Relaxed surfaces of CdGe2Br4I2 (P-3m1)

Miller indices refer to the conventional cell with roughly a = 4.1 Å, c = 19.7 Å. A slab's termination, or an adsorbate's site, needn't be the most stable one. Unless it was free, the lattice is the bulk crystal's, which may come from another functional.

A (02-23) slab (28 Br, 7 Cd, 14 Ge and 14 I atoms), relaxed in r2SCAN+D4:
63
Lattice="4.0859 0 0 -2.043 40.8272 0 0 0 29.0242" pbc="T T F"
Br 0 14.898 7.134
I 0 27.776 8.151
Ge 2.043 13.712 8.377
Br 0 18.61 8.411
Br 0 35.548 9.171
Cd 2.043 19.831 9.615
Ge 2.043 26.775 9.863
I 2.043 7.836 9.967
I 0 11.833 10.086
Br 0 39.395 10.127
Br 0 21.765 10.236
Br 2.043 15.359 10.266
Ge 2.043 34.374 10.46
Cd 2.043 40.67 11.28
I 2.043 28.953 11.503
Ge 0 6.683 11.627
Br 0 25.44 11.748
Br 2.043 1.776 11.873
Ge 0 13.829 11.959
Br 2.043 19.032 12.2
I 0 32.688 12.193
Br 2.043 36.237 12.263
Cd 0 20.882 12.853
I 0 8.917 13.333
Br 2.043 5.48 13.397
Ge 0 27.35 13.39
Br 2.043 22.656 13.546
I 2.043 12.574 13.558
Ge 0 35.046 13.931
Br 2.043 39.921 13.883
Br 0 16.324 14.144
Cd 2.043 0.92 14.512
Br 2.043 26.343 14.88
Br 0 2.747 15.142
Ge 2.043 7.622 15.093
Br 0 20.011 15.478
I 0 30.093 15.466
Ge 2.043 15.317 15.634
Br 0 37.187 15.627
I 2.043 33.751 15.691
Cd 2.043 21.785 16.172
Br 0 6.43 16.761
I 2.043 9.979 16.832
Br 0 23.636 16.824
Ge 2.043 28.838 17.066
Br 2.043 0.065 17.151
Br 2.043 17.228 17.276
Ge 2.043 35.984 17.397
I 0 13.714 17.521
Cd 0 1.997 17.744
Ge 0 8.293 18.564
Br 2.043 20.902 18.788
Br 0 27.308 18.758
Br 2.043 3.272 18.897
I 2.043 30.834 18.938
I 0 34.831 19.057
Ge 0 15.893 19.161
Cd 0 22.836 19.41
Br 2.043 7.12 19.854
Br 2.043 24.058 20.613
Ge 0 28.956 20.648
I 2.043 14.892 20.873
Br 2.043 27.769 21.891

A (02-23) slab (40 Br, 10 Cd, 20 Ge and 20 I atoms), relaxed in r2SCAN+D4:
90
Lattice="4.0859 0 0 -2.043 40.8272 0 0 0 34.1494" pbc="T T F"
Br 0 14.898 7.213
I 0 27.792 8.269
Ge 2.043 13.728 8.475
Br 0 18.624 8.49
Br 0 35.717 8.868
Cd 2.043 19.85 9.696
I 2.043 7.884 9.953
Ge 2.043 26.712 9.953
Ge 2.043 34.562 10.142
Br 0 39.456 10.141
I 0 11.905 10.215
Br 2.043 15.434 10.33
Br 0 21.775 10.317
Cd 2.043 40.683 11.346
Ge 0 6.761 11.613
I 2.043 28.908 11.637
Br 0 25.433 11.77
I 0 32.762 11.906
Br 2.043 1.783 11.964
Ge 0 13.986 12.035
Br 2.043 36.29 11.979
Br 2.043 19.045 12.279
Cd 0 20.887 12.939
I 0 8.931 13.335
Br 2.043 5.467 13.413
Ge 0 27.447 13.422
Br 2.043 22.667 13.624
I 2.043 12.713 13.678
Ge 0 34.873 13.707
Br 2.043 39.888 13.933
Br 0 16.307 14.157
Cd 2.043 0.903 14.588
Br 2.043 26.364 14.975
Ge 2.043 7.475 15.098
Br 0 2.686 15.271
I 0 29.983 15.262
I 2.043 33.605 15.346
Ge 2.043 15.128 15.624
Br 0 20.008 15.565
Br 0 37.168 15.821
Cd 2.043 21.808 16.251
Br 0 6.389 16.665
I 2.043 9.998 16.913
Br 0 23.607 16.934
Ge 2.043 28.487 16.866
Br 2.043 0.027 17.215
I 0 13.636 17.236
Ge 2.043 35.974 17.284
Br 2.043 17.244 17.484
Cd 0 1.826 17.899
Br 0 27.294 18.328
Ge 0 8.506 18.526
Br 2.043 3.626 18.584
I 2.043 30.856 18.803
Br 2.043 20.947 18.878
I 0 34.478 18.888
Ge 0 16.159 19.051
Br 2.043 38.097 19.174
Cd 0 22.731 19.562
Br 2.043 7.327 19.993
Br 2.043 24.573 20.217
Ge 0 29.588 20.443
Br 0 0.967 20.525
I 0 10.92 20.472
Br 0 18.167 20.737
Ge 0 37.014 20.727
I 2.043 14.702 20.815
Cd 2.043 2.747 21.211
Br 0 4.588 21.87
Ge 2.043 9.648 22.114
Br 0 21.851 22.185
Br 2.043 28.171 22.171
I 0 31.699 22.244
Br 0 39.028 22.379
Ge 2.043 16.873 22.537
I 2.043 35.553 22.512
Cd 2.043 23.778 22.803
Br 2.043 1.858 23.832
Br 0 8.199 23.819
I 2.043 11.729 23.935
Br 0 25.005 24.008
Ge 2.043 29.9 24.007
I 0 15.75 24.197
Ge 2.043 37.749 24.197
Cd 0 3.784 24.454
Br 0 28.744 25.282
Br 2.043 5.01 25.66
Ge 0 9.906 25.675
I 0 36.669 25.88
Br 2.043 8.736 26.937

A (20-23) slab (40 Br, 10 Cd, 20 Ge and 20 I atoms), relaxed in r2SCAN+D4:
90
Lattice="4.0859 0 0 2.043 40.8272 0 0 0 32.8236" pbc="T T F"
Br 4.086 17.3 7.224
Br 2.043 13.723 7.555
Ge 4.086 12.068 8.057
I 2.043 26.317 8.307
I 2.043 9.636 8.682
Cd 2.043 17.787 8.881
Br 2.044 37.267 8.994
Ge 4.086 24.516 9.19
Br 4.086 33.7 9.312
Ge 2.043 32.048 9.819
I 2.043 5.432 10.052
Br 2.043 22.499 10.094
Br 4.086 19.166 10.352
Br 4.086 12.612 10.52
I 4.086 29.615 10.454
Cd 4.087 37.752 10.651
Br 2.043 15.865 10.783
Ge 4.086 3.646 10.964
Ge 2.043 10.566 11.297
I 4.086 25.535 11.767
Br 2.043 1.631 11.894
I 4.086 8.66 12.116
Br 2.043 39.137 12.119
Cd 4.086 17.165 12.231
Br 2.043 32.6 12.278
Ge 2.043 23.399 12.578
Br 4.086 35.839 12.559
Ge 4.086 30.547 13.061
Br 4.086 21.688 13.418
I 4.086 4.693 13.524
Br 2.043 18.358 13.722
I 2.043 28.645 13.899
Br 4.086 15.051 14.027
Cd 2.043 37.145 14.005
Br 2.043 11.617 14.226
Ge 2.043 2.555 14.354
Ge 4.086 9.872 14.946
Br 4.086 0.856 15.201
I 2.043 24.713 15.376
Cd 2.043 16.256 15.524
Br 4.086 38.344 15.494
I 2.043 7.785 15.653
Br 2.043 35.036 15.802
Br 4.086 31.613 16.016
Ge 4.086 22.624 16.08
Ge 2.043 29.877 16.744
Br 2.043 20.887 16.807
Br 4.086 17.464 17.022
I 2.043 3.888 17.171
Br 2.043 14.157 17.33
Cd 4.086 36.244 17.299
I 4.086 27.787 17.448
Br 4.086 10.817 17.622
Ge 4.086 1.801 17.877
Ge 2.043 9.118 18.469
Br 2.043 0.056 18.598
Cd 4.086 15.355 18.819
Br 2.043 37.449 18.797
I 4.086 23.855 18.924
Br 4.086 34.142 19.101
I 4.086 6.98 19.299
Br 2.043 30.812 19.405
Ge 2.043 21.954 19.763
Ge 4.086 29.102 20.245
Br 2.043 16.661 20.264
Br 4.086 19.9 20.546
Cd 2.043 35.335 20.593
I 4.086 3.013 20.708
Br 4.086 13.363 20.705
Br 2.043 10.042 20.93
I 2.043 26.965 21.057
Ge 2.043 1.107 21.527
Ge 4.086 8.027 21.86
Br 4.086 36.635 22.041
Cd 2.042 14.748 22.172
Br 2.043 39.888 22.303
I 2.043 22.886 22.37
Br 2.043 33.334 22.472
Br 4.086 30.002 22.729
I 2.043 6.241 22.772
Ge 4.085 20.453 23.005
Br 2.043 18.8 23.511
Ge 2.043 27.984 23.633
Br 4.085 15.233 23.83
Cd 4.086 34.713 23.942
I 2.043 2.037 24.142
I 4.086 26.184 24.516
Ge 2.043 40.432 24.766
Br 4.086 38.778 25.269
Br 2.042 35.2 25.599

A (02-21) slab (28 Br, 7 Cd, 14 Ge and 14 I atoms), relaxed in r2SCAN+D4:
63
Lattice="4.0859 0 0 -2.043 39.5815 0 0 0 27.6386" pbc="T T F"
I 2.043 27.484 6.764
Br 0 15.177 7.282
Br 0 38.354 7.375
Ge 0 26.205 8.281
Ge 2.043 13.836 8.354
Cd 2.043 39.383 8.748
I 2.043 7.875 8.988
Br 2.043 35.027 9.028
Br 0 18.629 9.092
Br 2.043 1.638 9.647
I 0 11.749 9.797
Br 2.043 24.544 9.899
Ge 0 33.618 10.078
I 0 28.065 10.27
Ge 0 6.487 10.456
Br 2.043 15.207 10.454
Cd 2.043 19.667 10.466
Br 2.043 38.254 11.197
Br 0 21.47 11.358
I 2.043 31.652 11.477
Ge 2.043 26.156 11.849
Ge 0 13.469 11.925
Br 2.043 5.021 12.017
Cd 2.043 0.398 12.108
Br 0 35.102 12.199
I 0 8.436 12.484
Br 2.043 18.523 12.925
Br 0 1.983 13.136
Br 0 24.936 13.159
I 2.043 11.997 13.333
Ge 2.043 33.655 13.625
Cd 0 20.265 13.819
Ge 2.043 6.875 14.014
I 2.043 28.534 14.305
Br 0 15.594 14.479
Br 0 38.547 14.503
Br 2.043 22.007 14.713
I 0 32.094 15.154
Br 0 5.428 15.44
Cd 0 0.551 15.531
Br 2.043 35.509 15.621
Ge 0 27.061 15.714
Ge 2.043 14.374 15.789
I 2.043 8.879 16.162
Br 0 19.061 16.28
Br 2.043 2.276 16.442
Cd 2.043 20.863 17.173
Br 2.043 25.323 17.184
Ge 0 34.044 17.182
I 0 12.465 17.369
Ge 0 6.912 17.56
Br 2.043 15.986 17.739
I 0 28.781 17.842
Br 2.043 38.893 17.992
Br 0 21.901 18.546
Br 2.043 5.503 18.61
I 2.043 32.656 18.651
Cd 2.043 1.147 18.891
Ge 2.043 26.694 19.285
Ge 0 14.326 19.358
Br 0 2.177 20.263
Br 0 25.354 20.356
I 2.043 13.047 20.874

A (02-21) slab (40 Br, 10 Cd, 20 Ge and 20 I atoms), relaxed in r2SCAN+D4:
90
Lattice="4.0859 0 0 -2.043 39.5815 0 0 0 32.9251" pbc="T T F"
I 2.043 27.485 7.078
Br 0 15.31 7.257
Br 0 38.352 7.411
Ge 2.043 13.947 8.307
Ge 0 26.116 8.538
I 2.043 7.966 8.766
Cd 2.043 39.383 8.791
Br 2.043 35.109 8.963
Br 0 18.753 9.157
Br 2.043 1.626 9.684
I 0 11.859 9.717
Ge 0 33.737 10.017
Br 2.043 24.526 10.087
Ge 0 6.574 10.21
Br 2.043 15.316 10.422
Cd 2.043 19.744 10.568
I 0 27.97 10.594
Br 2.043 38.257 11.241
Br 0 21.511 11.522
I 2.043 31.691 11.469
Br 2.043 4.996 11.76
Ge 0 13.602 11.862
Ge 2.043 26.223 12.093
Br 0 35.12 12.127
Cd 2.043 0.392 12.16
I 0 8.417 12.28
Br 2.043 18.495 12.975
Br 0 1.998 13.161
I 2.043 12.067 13.263
Br 0 24.911 13.463
Ge 2.043 33.493 13.59
Ge 2.043 6.687 13.772
Cd 0 20.199 13.932
I 2.043 28.42 14.294
Br 0 15.516 14.363
Br 0 38.576 14.568
Br 2.043 21.864 14.906
I 0 31.995 15.02
Br 0 5.349 15.131
Cd 0 0.627 15.578
Ge 2.043 14.104 15.6
Ge 0 26.702 15.664
I 2.043 8.855 15.986
Br 2.043 35.481 15.974
Br 0 18.919 16.377
Br 2.043 2.295 16.548
I 0 12.359 16.939
Br 2.043 25.315 16.951
Ge 0 7.11 17.325
Cd 2.043 20.587 17.347
Ge 0 34.094 17.261
Br 2.043 15.865 17.794
I 0 28.801 17.905
Br 2.043 38.932 18.019
Br 0 22.219 18.357
Br 2.043 5.699 18.562
I 2.043 32.376 18.632
Cd 2.043 1.016 18.993
Ge 0 14.527 19.153
Ge 2.043 27.303 19.335
Br 0 35.885 19.462
I 0 9.147 19.662
Br 2.043 19.216 19.765
Br 0 2.719 19.95
I 2.043 12.797 20.645
Cd 0 20.822 20.765
Br 0 25.675 20.798
Ge 2.043 34.573 20.833
Ge 2.043 7.612 21.063
Br 0 16.218 21.165
Br 0 39.285 21.403
I 2.043 29.105 21.456
Br 2.043 22.539 21.684
I 0 32.826 22.331
Cd 0 1.47 22.357
Br 0 5.898 22.503
Ge 2.043 14.64 22.715
Br 2.043 36.27 22.838
Ge 0 27.059 22.908
I 2.043 9.355 23.209
Br 0 19.588 23.241
Br 2.043 2.461 23.768
Br 2.043 25.687 23.962
Cd 2.043 21.413 24.134
I 0 13.249 24.159
Ge 0 34.68 24.387
Ge 0 7.268 24.618
Br 0 22.444 25.514
Br 2.043 5.904 25.668
I 2.043 33.311 25.847

A (01-18) slab (24 Br, 6 Cd, 12 Ge and 12 I atoms), relaxed in r2SCAN+D4 with the first 24 atoms held:
54
Lattice="4.0859 0 0 0 34.495 0 0 0 28.9214" pbc="T T F"
I 0 2.674 11.547
Ge 0 34.191 11.696
Br 2.043 21.043 12
Br 0 27.619 12.877
Ge 2.043 14.472 13.182
I 2.043 11.494 13.33
Br 2.043 17.294 13.256
Cd 2.043 25.783 13.45
I 2.043 5.578 13.569
Br 2.043 34.272 13.643
Ge 2.043 2.6 13.718
Br 0 23.947 14.022
Br 2.043 30.523 14.899
Ge 0 17.375 15.204
Br 0 20.198 15.278
I 0 14.398 15.352
Cd 0 28.687 15.472
I 0 8.482 15.591
Br 0 2.681 15.665
Ge 0 5.504 15.74
Br 2.043 26.851 16.044
Br 0 33.427 16.921
Ge 2.043 20.279 17.226
I 2.043 17.301 17.374
Br 0 9.085 7.009
I 0 31.044 7.596
Ge 2.043 8.906 8.735
Br 0 21.958 8.82
Br 2.043 11.416 9.105
Br 0 18.332 9.363
I 2.043 34.102 9.438
Cd 2.043 20.052 9.488
Ge 2.043 31.302 9.587
Br 2.043 24.762 10.854
I 0 8.597 11.198
Ge 0 11.409 11.239
Br 0 14.406 11.269
Cd 0 22.92 11.423
Br 0 31.516 11.743
Br 2.043 22.955 17.178
Cd 2.043 31.55 17.498
Br 2.043 5.57 17.653
Ge 2.043 8.566 17.682
I 2.043 11.378 17.724
Br 0 29.708 18.067
Ge 0 23.169 19.335
Cd 0 34.418 19.433
I 0 20.368 19.483
Br 2.043 1.643 19.558
Br 0 8.559 19.817
Br 2.043 32.512 20.101
Ge 0 11.069 20.187
I 2.043 23.426 21.325
Br 2.043 10.89 21.913

A (03-32) slab (40 Br, 10 Cd, 20 Ge and 20 I atoms), relaxed in r2SCAN+D4:
90
Lattice="4.0859 0 0 0 59.5564 0 0 0 28.4899" pbc="T T F"
I 0 47.558 7.414
Br 0 15.289 7.503
Br 2.043 58.389 7.83
Br 2.043 34.916 8.399
Ge 2.043 13.954 8.583
Ge 2.043 46.278 8.93
Cd 0 59.444 9.184
I 2.043 7.967 9.284
Br 0 18.763 9.294
Ge 0 33.577 9.52
Br 0 55.088 9.547
Br 2.043 38.608 9.838
I 0 11.876 10.041
Br 2.043 1.735 10.054
I 0 27.852 10.372
Cd 2.043 19.831 10.64
Br 0 44.623 10.553
Ge 2.043 53.698 10.621
Br 2.043 15.341 10.671
Ge 0 6.598 10.77
I 2.043 48.142 10.916
I 2.043 31.68 11.007
Cd 0 39.714 11.159
Br 0 21.661 11.501
Br 0 35.187 11.555
Br 0 58.35 11.65
Ge 2.043 26.534 11.894
Br 2.043 41.536 12.01
I 0 51.751 12.049
Ge 0 13.613 12.154
Br 2.043 5.153 12.349
Cd 2.043 0.532 12.534
Ge 0 46.243 12.496
Br 2.043 55.212 12.719
I 0 8.574 12.774
Ge 2.043 33.786 13.037
Br 2.043 18.716 13.108
Br 0 2.13 13.541
Br 0 25.124 13.506
I 2.043 12.155 13.578
Br 0 38.626 13.642
Br 2.043 45.03 13.815
I 2.043 28.551 13.865
Cd 0 20.461 13.993
Ge 0 53.783 14.167
Ge 2.043 7.035 14.323
Cd 2.043 40.357 14.496
I 0 32.267 14.625
Br 0 15.788 14.675
Br 2.043 22.192 14.848
I 0 48.663 14.912
Br 2.043 58.688 14.949
Br 2.043 35.694 14.984
Br 0 42.102 15.382
Ge 0 27.032 15.453
I 2.043 52.244 15.716
Br 0 5.606 15.771
Cd 0 0.729 15.956
Ge 2.043 14.575 15.994
Br 0 55.665 16.141
Ge 2.043 47.205 16.336
I 2.043 9.067 16.441
Br 0 19.282 16.48
Ge 0 34.284 16.596
Br 2.043 2.468 16.84
Br 2.043 25.631 16.935
Br 2.043 39.157 16.989
Cd 2.043 21.103 17.33
I 0 29.138 17.483
I 0 12.676 17.574
Ge 2.043 54.22 17.72
Br 0 45.477 17.819
Ge 0 7.12 17.869
Br 2.043 16.195 17.937
Cd 0 40.986 17.85
I 2.043 32.966 18.118
I 2.043 48.942 18.449
Br 0 59.083 18.436
Br 0 22.21 18.652
Br 2.043 5.73 18.943
Ge 2.043 27.24 18.97
Br 2.043 42.054 19.196
I 0 52.851 19.206
Cd 2.043 1.374 19.306
Ge 0 14.54 19.56
Ge 0 46.864 19.907
Br 0 25.902 20.091
Br 0 2.429 20.66
Br 2.043 45.529 20.986
I 2.043 13.26 21.076

A (03-32) slab (60 Br, 15 Cd, 30 Ge and 30 I atoms), relaxed in r2SCAN+D4:
135
Lattice="4.0859 0 0 0 59.5564 0 0 0 34.3457" pbc="T T F"
Br 0 15.367 7.19
Br 2.043 58.27 7.812
I 0 47.411 7.962
Ge 2.043 14.025 8.267
Br 2.043 35.267 8.517
I 2.043 8.027 8.89
Br 0 18.86 9.016
Cd 0 59.353 9.152
Ge 2.043 46.074 9.451
Br 0 55.06 9.489
Ge 0 33.932 9.603
I 0 11.962 9.719
Br 2.043 1.651 9.981
I 0 27.962 10.214
Br 2.043 38.749 10.308
Ge 0 6.668 10.366
Br 2.043 15.44 10.352
Cd 2.043 19.888 10.396
Ge 2.043 53.723 10.593
Br 0 44.52 11.044
I 2.043 31.884 11.064
Br 0 21.698 11.298
I 2.043 47.979 11.452
Br 0 58.306 11.637
Ge 2.043 26.613 11.698
Br 0 35.351 11.685
Cd 0 39.775 11.695
Ge 0 13.75 11.828
Br 2.043 5.125 11.949
I 0 51.734 12.107
I 0 8.561 12.39
Cd 2.043 0.501 12.495
Br 2.043 41.566 12.6
Br 2.043 55.187 12.653
Br 2.043 18.705 12.829
Ge 0 46.269 12.997
Ge 2.043 33.676 13.168
I 2.043 12.247 13.26
Br 0 25.08 13.29
Br 0 2.145 13.438
I 2.043 28.512 13.718
Cd 0 20.427 13.758
Ge 2.043 6.867 13.922
Br 0 38.593 14.136
Ge 0 53.625 14.163
Br 0 15.726 14.277
Br 2.043 45.011 14.413
I 0 32.178 14.607
Br 2.043 22.082 14.707
Br 2.043 58.747 14.949
Cd 2.043 40.323 15.046
I 0 48.552 15.126
Br 0 5.566 15.317
Ge 0 26.821 15.253
Ge 2.043 14.34 15.549
Br 2.043 35.654 15.613
I 2.043 52.167 15.639
Cd 0 0.859 15.899
Br 0 42.015 15.969
I 2.043 9.097 16.071
Br 0 19.161 16.221
Br 0 55.674 16.442
Br 2.043 25.515 16.641
Ge 2.043 46.892 16.553
Br 2.043 2.554 16.819
I 0 12.626 16.923
Ge 0 34.277 16.887
Cd 2.043 20.833 17.173
I 0 29.041 17.423
Ge 0 7.39 17.458
Br 2.043 39.113 17.526
Br 2.043 16.152 17.705
Ge 2.043 54.331 17.792
Br 0 45.549 17.904
Br 0 22.506 18.125
I 2.043 32.57 18.274
Cd 0 40.807 18.447
Br 0 59.208 18.377
Br 2.043 6.013 18.733
I 2.043 49.056 18.707
Ge 2.043 27.326 18.796
Br 0 36.101 19.029
Ge 0 14.846 19.092
I 0 52.671 19.22
Cd 2.043 1.344 19.3
Br 2.043 42.476 19.397
Br 2.043 19.585 19.639
I 0 9.489 19.739
Br 2.043 56.212 19.933
Br 0 25.941 20.068
Br 0 3.073 20.209
Ge 0 47.598 20.183
Ge 2.043 34.799 20.423
I 2.043 13.154 20.628
Cd 0 21.24 20.588
Br 0 39.522 20.908
Br 0 16.587 21.055
I 2.043 29.42 21.086
Ge 2.043 7.99 21.178
Ge 0 54.954 21.349
Br 2.043 22.961 21.517
Br 2.043 0.1 21.746
Br 2.043 46.036 21.693
Cd 2.043 41.166 21.85
I 0 33.105 21.956
I 0 49.489 22.238
Br 2.043 36.541 22.397
Ge 0 27.917 22.518
Ge 2.043 15.053 22.647
Cd 0 1.891 22.651
Br 0 6.316 22.661
Br 0 42.917 22.709
I 2.043 53.244 22.893
Br 0 19.969 23.047
I 2.043 9.783 23.282
Br 0 56.703 23.302
Ge 2.043 47.5 23.753
Cd 2.043 21.779 23.95
Br 2.043 2.917 24.038
Br 2.043 26.227 23.994
Ge 0 34.999 23.979
I 0 13.705 24.132
Br 2.043 40.016 24.364
I 0 29.704 24.626
Ge 0 7.734 24.743
Br 0 46.163 24.857
Ge 2.043 55.149 24.895
Cd 0 41.87 25.194
Br 0 22.806 25.329
I 2.043 33.639 25.456
Br 2.043 6.399 25.829
Ge 2.043 27.641 26.079
I 0 53.812 26.384
Br 2.043 42.953 26.534
Br 0 26.299 27.155

A (30-31) slab (60 Br, 15 Cd, 30 Ge and 30 I atoms), relaxed in r2SCAN+D4:
135
Lattice="4.0859 0 0 2.043 59.2402 0 0 0 33.779" pbc="T T F"
Br 2.043 38.155 7.191
Br 4.086 15.32 7.505
I 2.043 7.923 7.967
Br 4.086 34.723 8.308
Ge 2.043 13.825 8.354
Br 2.043 58.1 8.537
Cd 4.086 38.989 8.698
I 2.043 27.297 8.982
Ge 4.086 6.315 9.165
Ge 2.043 33.222 9.168
I 4.086 11.556 9.458
Br 4.086 54.649 9.509
Br 2.043 40.675 9.834
I 2.043 47.129 9.829
Br 4.086 18.446 9.876
Cd 4.086 58.878 10.078
Ge 4.086 25.731 10.235
I 4.086 30.986 10.318
Ge 2.043 53.109 10.3
Br 2.043 4.495 10.414
Br 2.043 14.882 10.639
Br 4.086 37.535 10.97
Ge 4.086 45.546 11.059
Br 4.086 1.266 11.269
Cd 2.043 19.218 11.419
Br 2.043 34.299 11.445
I 4.086 50.841 11.363
I 4.086 7.785 11.511
Br 2.043 23.962 11.554
Ge 4.086 12.971 11.827
Cd 2.043 39.11 12.115
Br 4.086 57.343 12.304
Br 2.043 43.758 12.367
I 4.086 27.287 12.528
Br 4.086 20.823 12.618
Br 2.043 54.1 12.623
Ge 2.043 5.827 12.696
Ge 4.086 32.458 12.663
I 2.043 11.251 12.993
Br 4.086 40.568 13.323
I 4.086 47.072 13.372
Cd 2.043 58.89 13.485
Br 2.043 17.631 13.62
Br 4.086 4.305 13.835
Ge 2.043 25.382 13.786
Ge 4.086 52.246 13.758
I 2.043 30.781 13.885
Br 2.043 37.397 14.308
Br 4.086 14.503 14.6
Ge 2.043 45.144 14.598
Br 2.043 1.099 14.731
Cd 4.086 19.177 14.815
I 2.043 50.527 14.927
Br 4.086 23.896 14.985
I 2.043 7.633 15.207
Br 4.086 34.131 15.327
Cd 4.086 38.879 15.529
Ge 2.043 12.925 15.606
Br 2.043 57.145 15.639
Br 4.086 43.624 15.746
Br 2.043 20.692 16.008
I 2.043 27.268 16.228
Ge 4.086 5.719 16.288
Ge 2.043 32.593 16.411
Br 4.086 53.824 16.442
I 4.086 10.998 16.671
Br 2.043 40.398 16.719
Cd 4.086 58.606 16.89
Br 4.086 17.574 17.06
I 2.043 46.974 17.108
Br 2.043 4.148 17.337
Ge 4.086 25.379 17.368
Ge 2.043 52.253 17.491
I 4.086 30.704 17.551
Br 4.086 37.281 17.771
Br 2.043 14.348 18.033
Br 4.086 0.827 18.14
Ge 4.086 45.047 18.173
Cd 2.043 19.093 18.25
Br 2.043 23.841 18.452
I 4.086 50.339 18.572
Br 2.043 34.076 18.794
I 4.086 7.445 18.852
Cd 2.043 38.795 18.964
Br 4.086 56.873 19.048
Ge 4.086 12.828 19.181
Br 2.043 43.469 19.179
Br 4.086 20.575 19.471
I 4.086 27.191 19.894
Br 2.043 53.667 19.944
Ge 2.043 5.726 20.021
Ge 4.086 32.59 19.993
Br 4.086 40.341 20.159
Cd 2.043 58.322 20.294
I 2.043 10.9 20.407
Br 2.043 17.404 20.456
I 4.086 46.721 20.786
Ge 2.043 25.514 21.116
Ge 4.086 52.145 21.083
Br 4.086 3.872 21.156
Br 2.043 37.149 21.161
I 2.043 30.685 21.251
Br 4.086 14.214 21.412
Br 2.043 0.629 21.475
Cd 4.086 18.862 21.664
Ge 2.043 45.001 21.952
Br 4.086 34.01 22.225
Br 4.086 23.673 22.334
I 2.043 50.187 22.268
I 2.043 7.131 22.416
Cd 4.086 38.754 22.36
Br 2.043 56.706 22.51
Ge 2.043 12.426 22.72
Br 2.043 20.437 22.809
Br 4.086 43.091 23.14
Br 4.086 53.477 23.365
Ge 4.086 4.863 23.479
I 2.043 26.986 23.461
Ge 2.043 32.241 23.544
Cd 4.086 58.334 23.701
I 4.086 10.843 23.95
Br 4.086 17.297 23.946
Br 2.043 39.526 23.903
Br 2.043 3.323 24.27
I 2.043 46.416 24.321
Ge 4.086 24.75 24.611
Ge 2.043 51.657 24.614
I 4.086 30.676 24.797
Cd 2.043 18.983 25.081
Br 2.043 59.113 25.242
Ge 4.086 44.147 25.425
Br 2.043 23.249 25.471
I 4.086 50.049 25.812
Br 2.043 42.652 26.274
Br 4.086 19.817 26.588

A (01-16) slab (20 Br, 5 Cd, 10 Ge and 10 I atoms), relaxed in r2SCAN+D4 with the first 25 atoms held:
45
Lattice="4.0859 0 0 0 28.9708 0 0 0 29.4145" pbc="T T F"
Ge 2.043 8.57 11.736
Br 2.043 1.898 11.989
I 2.043 11.54 12.005
Cd 0 0 12.3
I 2.043 17.431 12.594
Br 2.043 27.073 12.61
Ge 2.043 20.4 12.863
Br 2.043 23.185 13.331
Br 0 8.379 13.676
Ge 0 11.164 14.144
Br 0 4.491 14.397
I 0 14.133 14.413
Cd 2.043 2.593 14.707
Br 0 0.695 15.018
I 0 20.024 15.002
Ge 0 22.994 15.27
Br 0 25.778 15.738
Br 2.043 10.972 16.084
Ge 2.043 13.757 16.552
Br 2.043 7.084 16.804
I 2.043 16.726 16.82
Cd 0 5.186 17.115
Br 2.043 3.288 17.426
I 2.043 22.617 17.409
Ge 2.043 25.587 17.678
I 2.043 6.014 7.245
Br 2.043 18.391 8.532
Ge 0 5.997 9.255
I 0 8.793 9.49
Br 0 28.368 9.572
Br 0 24.702 9.668
Cd 2.043 26.4 9.99
Ge 0 18.034 10.253
Br 0 20.562 10.816
Br 2.043 5.918 11.417
Br 2.043 28.239 17.998
Br 0 13.595 18.598
Ge 0 16.123 19.161
Cd 2.043 7.757 19.424
Br 0 9.455 19.747
Br 0 5.789 19.842
I 0 25.364 19.924
Ge 0 28.16 20.16
Br 2.043 15.766 20.882
I 2.043 28.143 22.17
